Relaxed structures from a DFT study of the reaction SiH2Cl2(g) → SiH2Cl* + Cl* (dissociative adsorption; SiH2Cl goes to the Ge atom and Cl to the Si atom) at the two atoms of one dimer (bare Si and bare Ge) on otherwise H-covered Si0.5Ge0.5(001)-2×1, strained to the lattice of Si (−2.0%)

They can include metastable forms and reference structures, such as a clean host or a free molecule. Learned potentials proposed many of the starting structures, and made any amorphous part.

A slab (Cl2Ge56H48Si57), relaxed in r2SCAN+rVV10 with the first 64 atoms held:
163
Lattice="15.3748 0 0 0 15.3748 0 0 0 27.5" pbc="T T F"
H 1.922 0.803 6.033
H 5.766 0.766 6
H 9.609 0.803 6.033
H 13.453 0.766 6
H 1.922 3.04 6.033
H 9.609 3.04 6.033
H 5.766 3.078 6
H 13.453 3.078 6
H 1.922 4.647 6.033
H 5.766 4.647 6.033
H 9.609 4.61 6
H 13.453 4.61 6
H 1.922 6.884 6.033
H 5.766 6.884 6.033
H 9.609 6.921 6
H 13.453 6.921 6
H 1.922 8.453 6
H 5.766 8.453 6
H 9.609 8.453 6
H 13.453 8.491 6.033
H 13.453 10.728 6.033
H 1.922 10.765 6
H 5.766 10.765 6
H 9.609 10.765 6
H 1.922 12.335 6.033
H 5.766 12.335 6.033
H 9.609 12.297 6
H 13.453 12.335 6.033
H 1.922 14.571 6.033
H 5.766 14.571 6.033
H 9.609 14.609 6
H 13.453 14.571 6.033
Si 1.922 1.922 7.018
Ge 5.766 1.922 7.018
Si 9.609 1.922 7.018
Ge 13.453 1.922 7.018
Si 1.922 5.766 7.018
Si 5.766 5.766 7.018
Ge 9.609 5.766 7.018
Ge 13.453 5.766 7.018
Ge 1.922 9.609 7.018
Ge 5.766 9.609 7.018
Ge 9.609 9.609 7.018
Si 13.453 9.609 7.018
Si 1.922 13.453 7.018
Si 5.766 13.453 7.018
Ge 9.609 13.453 7.018
Si 13.453 13.453 7.018
Si 0 1.922 8.424
Ge 3.844 1.922 8.424
Si 7.687 1.922 8.424
Ge 11.531 1.922 8.424
Ge 0 5.766 8.424
Si 3.844 5.766 8.424
Ge 7.687 5.766 8.424
Ge 11.531 5.766 8.424
Ge 0 9.609 8.424
Si 3.844 9.609 8.424
Si 7.687 9.609 8.424
Si 11.531 9.609 8.424
Ge 0 13.453 8.424
Ge 3.844 13.453 8.424
Si 7.687 13.453 8.424
Si 11.531 13.453 8.424
Si 7.68 0.002 9.784
Si 15.343 0.028 9.811
Ge 7.654 3.823 9.845
Si 11.574 3.843 9.826
Ge 15.332 3.809 9.831
Si 3.869 3.868 9.788
Si 0.003 7.688 9.816
Ge 3.851 7.69 9.82
Ge 11.546 7.718 9.844
Ge 3.853 11.5 9.836
Si 7.681 11.527 9.784
Si 11.531 11.532 9.776
Si 15.37 11.532 9.811
Ge 3.843 0 9.869
Ge 7.677 7.714 9.854
Ge 11.56 15.344 9.859
Si 1.899 7.713 11.146
Si 1.892 11.506 11.145
Si 9.603 11.535 11.108
Si 9.572 15.365 11.147
Si 1.87 0.019 11.155
Ge 1.957 3.823 11.156
Ge 9.643 3.83 11.188
Si 9.615 7.73 11.195
Ge 13.451 11.559 11.232
Si 13.431 3.787 11.264
Ge 5.712 3.854 11.32
Ge 13.5 7.705 11.288
Ge 5.801 11.512 11.299
Ge 5.805 15.369 11.305
Si 13.49 15.371 11.287
Ge 5.756 7.697 11.353
Si 1.927 1.897 12.512
Si 9.596 1.878 12.509
Ge 1.929 5.796 12.52
Si 1.914 9.611 12.485
Si 9.598 9.645 12.494
Ge 1.901 13.446 12.487
Si 9.582 13.441 12.454
Ge 9.624 5.817 12.58
Si 13.447 1.9 12.677
Ge 13.527 5.702 12.69
Si 13.514 9.653 12.671
Si 13.489 13.472 12.69
Ge 5.72 1.92 12.799
Ge 5.748 5.766 12.837
Ge 5.752 9.621 12.845
Ge 5.775 13.438 12.797
Ge 11.519 9.645 13.949
Ge 11.449 13.45 13.942
Ge 0.064 1.946 13.997
Ge 11.45 1.903 13.996
Si 0.107 5.76 14.03
Si 0.091 9.622 13.954
Si 0.065 13.418 14.007
Si 3.71 13.437 14.037
Si 7.841 13.429 14.023
Si 3.678 1.905 14.052
Ge 7.802 1.891 14.074
Ge 11.568 5.687 14.098
Si 3.661 9.587 14.05
Si 7.833 9.635 14.054
Ge 3.708 5.819 14.165
Ge 7.788 5.795 14.174
Ge 10.612 7.681 14.989
Si 0.584 7.715 15.212
Si 0.63 11.51 15.233
Si 10.886 3.786 15.321
Si 0.639 3.863 15.286
Si 2.97 7.755 15.339
Ge 3.07 11.523 15.296
Si 8.41 11.54 15.278
Ge 10.842 11.537 15.291
Ge 0.632 15.339 15.292
Ge 3.12 15.349 15.314
Si 8.405 15.311 15.292
Ge 10.834 15.343 15.308
Ge 3.071 3.807 15.355
Ge 8.459 3.815 15.405
Si 8.062 7.781 15.469
Cl 6.015 7.882 16.436
H 15.35 7.752 16.575
H 0.043 11.484 16.605
H 11.492 3.734 16.682
H 0.039 3.84 16.651
H 3.616 11.515 16.73
H 7.856 11.557 16.663
H 11.464 11.551 16.695
H 7.842 15.282 16.674
H 11.447 15.311 16.715
H 0.045 15.356 16.711
H 3.674 15.351 16.745
H 3.618 3.747 16.788
H 7.923 3.766 16.843
H 3.318 7.819 16.78
Cl 10.928 7.914 17.622
Si 8.774 7.914 17.677
H 8.439 9.168 18.388
H 8.436 6.741 18.516

A slab (Cl2Ge56H48Si57), relaxed in r2SCAN+rVV10 with the first 64 atoms held:
163
Lattice="15.3748 0 0 0 15.3748 0 0 0 27.5" pbc="T T F"
H 1.922 0.803 6.033
H 5.766 0.766 6
H 9.609 0.803 6.033
H 13.453 0.766 6
H 1.922 3.04 6.033
H 9.609 3.04 6.033
H 5.766 3.078 6
H 13.453 3.078 6
H 1.922 4.647 6.033
H 5.766 4.647 6.033
H 9.609 4.61 6
H 13.453 4.61 6
H 1.922 6.884 6.033
H 5.766 6.884 6.033
H 9.609 6.921 6
H 13.453 6.921 6
H 1.922 8.453 6
H 5.766 8.453 6
H 9.609 8.453 6
H 13.453 8.491 6.033
H 13.453 10.728 6.033
H 1.922 10.765 6
H 5.766 10.765 6
H 9.609 10.765 6
H 1.922 12.335 6.033
H 5.766 12.335 6.033
H 9.609 12.297 6
H 13.453 12.335 6.033
H 1.922 14.571 6.033
H 5.766 14.571 6.033
H 9.609 14.609 6
H 13.453 14.571 6.033
Si 1.922 1.922 7.018
Ge 5.766 1.922 7.018
Si 9.609 1.922 7.018
Ge 13.453 1.922 7.018
Si 1.922 5.766 7.018
Si 5.766 5.766 7.018
Ge 9.609 5.766 7.018
Ge 13.453 5.766 7.018
Ge 1.922 9.609 7.018
Ge 5.766 9.609 7.018
Ge 9.609 9.609 7.018
Si 13.453 9.609 7.018
Si 1.922 13.453 7.018
Si 5.766 13.453 7.018
Ge 9.609 13.453 7.018
Si 13.453 13.453 7.018
Si 0 1.922 8.424
Ge 3.844 1.922 8.424
Si 7.687 1.922 8.424
Ge 11.531 1.922 8.424
Ge 0 5.766 8.424
Si 3.844 5.766 8.424
Ge 7.687 5.766 8.424
Ge 11.531 5.766 8.424
Ge 0 9.609 8.424
Si 3.844 9.609 8.424
Si 7.687 9.609 8.424
Si 11.531 9.609 8.424
Ge 0 13.453 8.424
Ge 3.844 13.453 8.424
Si 7.687 13.453 8.424
Si 11.531 13.453 8.424
Si 7.685 0.002 9.783
Si 15.346 0.028 9.807
Ge 7.652 3.818 9.834
Si 11.576 3.844 9.829
Ge 15.313 3.815 9.842
Si 3.864 3.869 9.789
Ge 3.844 7.69 9.817
Ge 7.688 7.715 9.845
Ge 11.555 7.718 9.845
Si 15.37 7.688 9.819
Ge 3.852 11.499 9.838
Si 7.689 11.528 9.782
Si 11.54 11.531 9.776
Si 15.357 11.528 9.821
Ge 3.846 0 9.87
Ge 11.564 15.344 9.857
Si 1.894 7.713 11.146
Si 1.889 11.507 11.143
Si 9.613 11.538 11.101
Si 9.577 15.363 11.146
Si 1.871 0.02 11.153
Ge 1.948 3.823 11.153
Ge 9.634 3.816 11.17
Si 9.619 7.728 11.189
Si 13.497 0 11.281
Ge 5.718 3.843 11.31
Si 13.417 3.818 11.3
Ge 5.762 7.7 11.327
Ge 13.503 7.703 11.307
Ge 5.81 11.522 11.294
Ge 13.443 11.535 11.265
Ge 5.811 15.369 11.304
Si 9.591 13.441 12.45
Si 1.928 1.898 12.512
Si 9.604 1.876 12.502
Ge 1.914 5.795 12.518
Ge 9.663 5.798 12.546
Si 1.907 9.612 12.484
Si 9.639 9.649 12.482
Ge 1.902 13.448 12.485
Si 13.449 1.904 12.673
Si 13.47 9.625 12.728
Si 13.491 13.477 12.685
Ge 5.729 1.918 12.799
Ge 13.468 5.734 12.762
Ge 5.756 5.773 12.801
Ge 5.764 9.613 12.821
Ge 5.786 13.44 12.799
Ge 11.458 13.46 13.937
Ge 0.065 1.949 13.997
Si 3.684 1.902 14.046
Ge 11.457 1.923 13.992
Si 0.103 5.772 14.048
Ge 11.461 9.518 14.029
Si 0.091 9.612 13.969
Si 3.677 9.603 14.029
Si 7.849 9.653 14.026
Si 0.065 13.421 14.004
Si 3.716 13.443 14.03
Si 7.853 13.422 14.022
Ge 7.813 1.887 14.07
Ge 3.723 5.804 14.135
Ge 7.792 5.763 14.147
Ge 11.472 5.848 14.157
Si 8.788 7.738 14.977
Si 0.639 7.718 15.238
Si 0.631 11.511 15.23
Ge 3.078 3.805 15.346
Si 10.935 3.837 15.291
Si 0.645 3.867 15.287
Si 3.032 7.752 15.307
Ge 3.071 11.53 15.286
Si 8.467 11.539 15.27
Ge 10.898 11.52 15.262
Ge 0.635 15.341 15.291
Si 8.417 15.307 15.29
Ge 3.122 15.35 15.313
Ge 10.847 15.357 15.3
Ge 8.512 3.804 15.392
Ge 11.106 7.738 15.745
H 0.067 7.757 16.617
H 0.062 11.493 16.609
H 11.5 3.74 16.67
H 0.063 3.834 16.66
H 3.503 7.813 16.718
H 3.615 11.524 16.722
H 7.902 11.542 16.65
H 11.468 11.583 16.688
H 7.853 15.281 16.672
H 11.453 15.319 16.711
H 0.053 15.356 16.712
H 3.683 15.351 16.742
H 3.634 3.754 16.777
H 7.946 3.778 16.819
H 7.971 7.873 16.766
Cl 5.885 6.101 17.607
Cl 5.802 9.459 17.737
Si 6.954 7.8 17.883
H 7.641 7.763 19.184

A slab (Cl2Ge56H48Si57), relaxed in r2SCAN+rVV10 with the first 64 atoms held:
163
Lattice="15.3748 0 0 0 15.3748 0 0 0 27.5" pbc="T T F"
H 1.922 0.803 6.033
H 5.766 0.766 6
H 9.609 0.803 6.033
H 13.453 0.766 6
H 1.922 3.04 6.033
H 9.609 3.04 6.033
H 5.766 3.078 6
H 13.453 3.078 6
H 1.922 4.647 6.033
H 5.766 4.647 6.033
H 9.609 4.61 6
H 13.453 4.61 6
H 1.922 6.884 6.033
H 5.766 6.884 6.033
H 9.609 6.921 6
H 13.453 6.921 6
H 1.922 8.453 6
H 5.766 8.453 6
H 9.609 8.453 6
H 13.453 8.491 6.033
H 13.453 10.728 6.033
H 1.922 10.765 6
H 5.766 10.765 6
H 9.609 10.765 6
H 1.922 12.335 6.033
H 5.766 12.335 6.033
H 9.609 12.297 6
H 13.453 12.335 6.033
H 1.922 14.571 6.033
H 5.766 14.571 6.033
H 9.609 14.609 6
H 13.453 14.571 6.033
Si 1.922 1.922 7.018
Ge 5.766 1.922 7.018
Si 9.609 1.922 7.018
Ge 13.453 1.922 7.018
Si 1.922 5.766 7.018
Si 5.766 5.766 7.018
Ge 9.609 5.766 7.018
Ge 13.453 5.766 7.018
Ge 1.922 9.609 7.018
Ge 5.766 9.609 7.018
Ge 9.609 9.609 7.018
Si 13.453 9.609 7.018
Si 1.922 13.453 7.018
Si 5.766 13.453 7.018
Ge 9.609 13.453 7.018
Si 13.453 13.453 7.018
Si 0 1.922 8.424
Ge 3.844 1.922 8.424
Si 7.687 1.922 8.424
Ge 11.531 1.922 8.424
Ge 0 5.766 8.424
Si 3.844 5.766 8.424
Ge 7.687 5.766 8.424
Ge 11.531 5.766 8.424
Ge 0 9.609 8.424
Si 3.844 9.609 8.424
Si 7.687 9.609 8.424
Si 11.531 9.609 8.424
Ge 0 13.453 8.424
Ge 3.844 13.453 8.424
Si 7.687 13.453 8.424
Si 11.531 13.453 8.424
Si 7.685 0.002 9.783
Si 15.345 0.028 9.809
Ge 7.651 3.818 9.833
Si 11.574 3.846 9.833
Ge 15.309 3.815 9.844
Si 3.86 3.869 9.788
Ge 3.842 7.689 9.815
Ge 7.69 7.714 9.843
Ge 11.558 7.716 9.845
Si 15.367 7.688 9.821
Ge 3.851 11.499 9.837
Si 7.691 11.529 9.779
Si 11.547 11.533 9.774
Si 15.358 11.527 9.823
Ge 3.844 0 9.869
Ge 11.564 15.343 9.858
Si 1.893 7.713 11.145
Si 1.889 11.505 11.145
Si 9.619 11.547 11.09
Si 9.577 15.363 11.146
Si 1.871 0.019 11.155
Ge 1.945 3.821 11.154
Ge 9.629 3.824 11.174
Si 9.622 7.732 11.186
Si 13.496 -0.001 11.286
Ge 5.716 3.84 11.305
Si 13.415 3.822 11.308
Ge 5.761 7.698 11.32
Ge 13.502 7.702 11.315
Ge 5.81 11.523 11.288
Ge 13.444 11.531 11.273
Ge 5.809 15.366 11.301
Si 1.927 1.897 12.514
Si 9.605 1.877 12.499
Ge 1.91 5.795 12.516
Si 1.909 9.61 12.485
Si 9.65 9.661 12.461
Ge 1.902 13.446 12.488
Si 9.591 13.441 12.451
Ge 9.663 5.808 12.556
Si 13.448 1.904 12.677
Si 13.473 9.621 12.743
Si 13.491 13.474 12.692
Ge 5.725 1.915 12.793
Ge 13.467 5.738 12.78
Ge 5.755 5.77 12.792
Ge 5.766 9.613 12.806
Ge 5.785 13.439 12.796
Ge 11.454 13.456 13.942
Ge 0.066 1.948 14.001
Si 3.684 1.9 14.046
Ge 11.454 1.923 13.994
Ge 11.452 9.523 14.035
Si 0.101 9.608 13.98
Si 3.686 9.602 14.02
Si 7.859 9.651 13.985
Si 0.068 13.417 14.01
Si 3.718 13.44 14.03
Si 7.85 13.413 14.022
Ge 7.809 1.875 14.059
Si 0.111 5.776 14.061
Ge 3.724 5.8 14.125
Ge 7.778 5.761 14.157
Ge 11.464 5.849 14.178
Si 8.789 7.742 14.941
Si 0.643 11.509 15.236
Ge 3.083 3.805 15.346
Si 10.925 3.831 15.302
Si 0.65 3.865 15.292
Si 0.664 7.718 15.255
Si 3.065 7.752 15.309
Ge 3.084 11.524 15.287
Si 8.45 11.521 15.264
Ge 10.882 11.521 15.272
Ge 0.638 15.34 15.294
Ge 3.126 15.348 15.313
Si 8.411 15.301 15.287
Ge 10.841 15.356 15.302
Ge 8.501 3.789 15.381
Ge 11.074 7.747 15.76
H 5.743 5.837 16.559
H 0.094 7.758 16.634
H 0.075 11.491 16.616
H 7.857 11.5 16.633
H 11.48 3.731 16.683
H 0.071 3.831 16.666
H 3.579 7.812 16.709
H 3.644 11.504 16.716
H 11.452 11.58 16.697
H 7.844 15.283 16.667
H 11.444 15.322 16.713
H 0.057 15.355 16.716
H 3.687 15.351 16.742
H 3.648 3.765 16.774
H 7.915 3.751 16.802
Cl 6.73 8.445 17.293
Si 6.338 6.474 17.748
H 7.613 5.87 18.167
Cl 5.007 6.385 19.285
